Relaxed structures: Im-3m Na(110) on Pnma LaRhO3(110)

9 cells of Na(110) on 2 of LaRhO3(110), with [1-12] along [1-10]; the film is strained by +1.5% and −5.0% in the plane and +1.7% along its normal. The learned potential PET-MAD placed the film on the substrate, for up to three pairs of terminations. DFT then relaxed up to 6 Å on each side of the interface, with the rest of the substrate held and the rest of the film rigid, and the same atoms of each slab alone.

The interface (La40Na36O120Rh40), relaxed in r2SCAN+rVV10:
236
Lattice="0 9.7387 0 -11.0273 0 0 0 0 46.08" pbc="T T F"
O -9.489 5.68 6.734
O -3.975 5.68 6.734
Rh -10.817 6.913 6.731
Rh -5.304 6.913 6.731
O -10.659 8.795 6.899
O -5.145 8.795 6.899
La -5.518 3.323 7.12
La -0.005 3.323 7.12
O -6.976 1.091 7.34
O -1.462 1.091 7.34
O -9.687 1.518 7.327
O -4.173 1.518 7.327
O -7.703 3.775 7.38
O -2.19 3.775 7.38
La -8.216 8.91 7.518
La -2.702 8.91 7.518
O -6.981 6.736 7.619
O -1.468 6.736 7.619
Rh -8.327 5.397 8.332
Rh -2.814 5.397 8.332
Rh -10.955 0.422 8.357
Rh -5.441 0.422 8.357
O -9.965 4.32 9.013
O -4.451 4.32 9.013
La -8.287 2.343 9.209
La -2.773 2.343 9.209
O -8.922 7.171 9.312
O -3.409 7.171 9.312
O -9.279 0.129 9.541
O -3.766 0.129 9.541
O -5.929 2.085 9.526
O -0.415 2.085 9.526
O -6.618 8.938 9.569
O -1.104 8.938 9.569
La -5.663 6.788 9.8
La -0.149 6.788 9.8
O -7.175 4.762 9.976
O -1.661 4.762 9.976
Rh -11.012 3.713 10.681
Rh -5.498 3.713 10.681
Rh -8.289 8.556 10.682
Rh -2.775 8.556 10.682
O -9.347 2.713 11.371
O -3.833 2.713 11.371
La -10.944 0.633 11.553
La -5.431 0.633 11.553
O -10.491 5.375 11.728
O -4.977 5.375 11.728
O -7.193 7.25 11.835
O -1.679 7.25 11.835
O -9.95 8.216 11.833
O -4.436 8.216 11.833
O -7.734 0.352 11.94
O -2.22 0.352 11.94
La -8.188 5.094 12.115
La -2.674 5.094 12.115
O -6.591 3.012 12.293
O -1.078 3.012 12.293
Rh -8.271 2.023 12.991
Rh -2.757 2.023 12.991
Rh -5.514 6.893 12.991
Rh 0 6.893 12.991
O -9.95 1.034 13.689
O -4.436 1.034 13.689
La -8.353 8.691 13.868
La -2.84 8.691 13.868
O -8.807 3.695 14.043
O -3.294 3.695 14.043
O -6.591 5.569 14.15
O -1.078 5.569 14.15
O -9.348 6.535 14.148
O -3.834 6.535 14.148
O -6.051 8.41 14.255
O -0.537 8.41 14.255
La -5.596 3.414 14.43
La -0.083 3.414 14.43
O -7.193 1.332 14.608
O -1.679 1.332 14.608
Rh -5.514 0.343 15.306
Rh 0 0.343 15.306
Rh -8.271 5.212 15.306
Rh -2.757 5.212 15.306
O -9.348 9.093 16.004
O -3.834 9.093 16.004
La -10.944 7.011 16.183
La -5.431 7.011 16.183
O -10.491 2.014 16.358
O -4.977 2.014 16.358
O -7.193 3.889 16.465
O -1.679 3.889 16.465
O -9.95 4.855 16.463
O -4.436 4.855 16.463
O -7.734 6.73 16.569
O -2.22 6.73 16.569
La -8.188 1.734 16.745
La -2.674 1.734 16.745
O -6.591 9.39 16.923
O -1.078 9.39 16.923
Rh -5.514 3.532 17.621
Rh 0 3.532 17.621
Rh -8.271 8.401 17.621
Rh -2.757 8.401 17.621
O -9.95 7.412 18.319
O -4.436 7.412 18.319
La -8.353 5.33 18.498
La -2.84 5.33 18.498
O -8.807 0.334 18.673
O -3.294 0.334 18.673
O -6.591 2.209 18.779
O -1.078 2.209 18.779
O -9.348 3.175 18.778
O -3.834 3.175 18.778
O -6.051 5.05 18.884
O -0.537 5.05 18.884
La -5.596 0.053 19.06
La -0.083 0.053 19.06
O -7.193 7.71 19.238
O -1.679 7.71 19.238
Rh -8.271 1.852 19.936
Rh -2.757 1.852 19.936
Rh -5.514 6.721 19.936
Rh 0 6.721 19.936
O -9.348 5.732 20.634
O -3.834 5.732 20.634
La -10.944 3.65 20.812
La -5.431 3.65 20.812
O -10.491 8.392 20.988
O -4.977 8.392 20.988
O -7.193 0.529 21.094
O -1.679 0.529 21.094
O -9.95 1.495 21.093
O -4.436 1.495 21.093
O -7.734 3.369 21.199
O -2.22 3.369 21.199
La -8.188 8.112 21.374
La -2.674 8.112 21.374
O -6.591 6.03 21.553
O -1.078 6.03 21.553
Rh -5.514 0.172 22.251
Rh 0 0.172 22.251
Rh -8.271 5.041 22.251
Rh -2.757 5.041 22.251
O -9.95 4.052 22.949
O -4.436 4.052 22.949
La -8.353 1.97 23.127
La -2.84 1.97 23.127
O -8.807 6.712 23.302
O -3.294 6.712 23.302
O -6.591 8.587 23.409
O -1.078 8.587 23.409
O -9.348 9.553 23.407
O -3.834 9.553 23.407
O -0.53 1.66 23.532
O -6.048 1.636 23.553
La -5.594 6.445 23.714
La -0.103 6.431 23.701
O -7.156 4.318 23.823
O -1.689 4.34 23.853
Rh -5.484 3.326 24.536
Rh -0.018 3.363 24.521
Rh -8.296 8.218 24.557
Rh -2.764 8.247 24.592
O -3.877 2.261 25.283
O -9.377 2.422 25.317
La -5.385 0.216 25.462
La -10.93 0.311 25.465
O -5.023 5.033 25.585
O -10.553 4.917 25.727
O -7.287 6.888 25.733
O -1.71 6.866 25.731
O -10.002 7.809 25.69
O -4.402 7.815 25.826
O -2.179 0.059 25.922
La -8.184 4.721 25.864
O -7.777 9.691 25.855
La -2.768 4.681 25.961
O -6.55 2.623 26.102
O -1.113 2.709 26.119
Rh -8.213 1.651 26.903
Rh -0.072 6.496 26.94
Rh -2.747 1.764 26.998
Rh -5.701 6.344 27.056
La -2.659 8.143 27.646
La -8.636 8.304 27.682
O -9.855 0.911 27.754
La -10.797 3.283 27.849
O -4.21 0.646 27.876
O -3.508 3.44 28.022
O -1.461 5.367 28.145
O -9.456 5.896 28.142
La -5.679 2.7 28.189
O -8.373 3.337 28.162
O -0.278 8.08 28.183
O -7.159 0.709 28.357
Rh -7.474 5.295 28.601
O -6.772 7.182 28.602
O -1.519 1.641 28.657
Rh -3.731 5.432 28.709
Na -5.573 9.008 28.982
Na -0.126 0.141 29.428
O -5.605 4.799 29.398
O -3.879 7.405 29.458
Na -10.965 6.403 29.753
Na -8.414 1.734 29.912
Na -2.118 3.525 29.897
Na -3.148 0.799 29.994
Na -5.802 6.732 30.545
Na -2.795 6.92 31.262
Na -5.128 3.879 31.37
Na -8.695 5.145 32.614
Na -10.438 2.136 33.123
Na -8.178 8.591 33.107
Na -0.743 8.738 33.402
Na -4.503 9.017 33.396
Na -2.972 2.262 33.532
Na -6.809 2.064 33.573
Na -1.294 5.27 33.569
Na -5.195 5.704 33.957
Na -9.131 0.58 36.426
Na -5.455 0.58 36.426
Na -1.78 0.58 36.426
Na -7.906 3.826 36.426
Na -4.23 3.826 36.426
Na -0.554 3.826 36.426
Na -10.356 7.072 36.426
Na -6.681 7.072 36.426
Na -3.005 7.072 36.426
Na -10.35 2.207 39.373
Na -6.674 2.207 39.373
Na -2.998 2.207 39.373
Na -9.124 5.453 39.373
Na -5.449 5.453 39.373
Na -1.773 5.453 39.373
Na -7.899 8.699 39.373
Na -4.223 8.699 39.373
Na -0.548 8.699 39.373

The strained slab of Im-3m Na(110) alone (Na36), relaxed in r2SCAN+rVV10:
36
Lattice="0 9.7387 0 -11.0273 0 0 0 0 22.4" pbc="T T F"
Na -9.127 0.597 6.776
Na -5.451 0.598 6.778
Na -1.774 0.594 6.782
Na -7.919 3.848 6.766
Na -4.241 3.847 6.769
Na -0.56 3.842 6.771
Na -10.348 7.085 6.776
Na -6.668 7.092 6.8
Na -3 7.085 6.794
Na -10.372 2.206 9.714
Na -6.704 2.214 9.71
Na -3.023 2.217 9.712
Na -5.451 5.449 9.723
Na -1.778 5.446 9.72
Na -9.134 5.458 9.717
Na -7.924 8.71 9.724
Na -4.25 8.709 9.722
Na -0.574 8.694 9.721
Na -9.146 0.579 12.687
Na -5.47 0.579 12.687
Na -1.795 0.579 12.687
Na -7.921 3.825 12.687
Na -4.245 3.825 12.687
Na -0.569 3.825 12.687
Na -10.371 7.072 12.687
Na -6.696 7.072 12.687
Na -3.02 7.072 12.687
Na -10.365 2.206 15.634
Na -6.689 2.206 15.634
Na -3.013 2.206 15.634
Na -9.139 5.452 15.634
Na -5.464 5.452 15.634
Na -1.788 5.452 15.634
Na -7.914 8.699 15.634
Na -4.239 8.699 15.634
Na -0.563 8.699 15.634
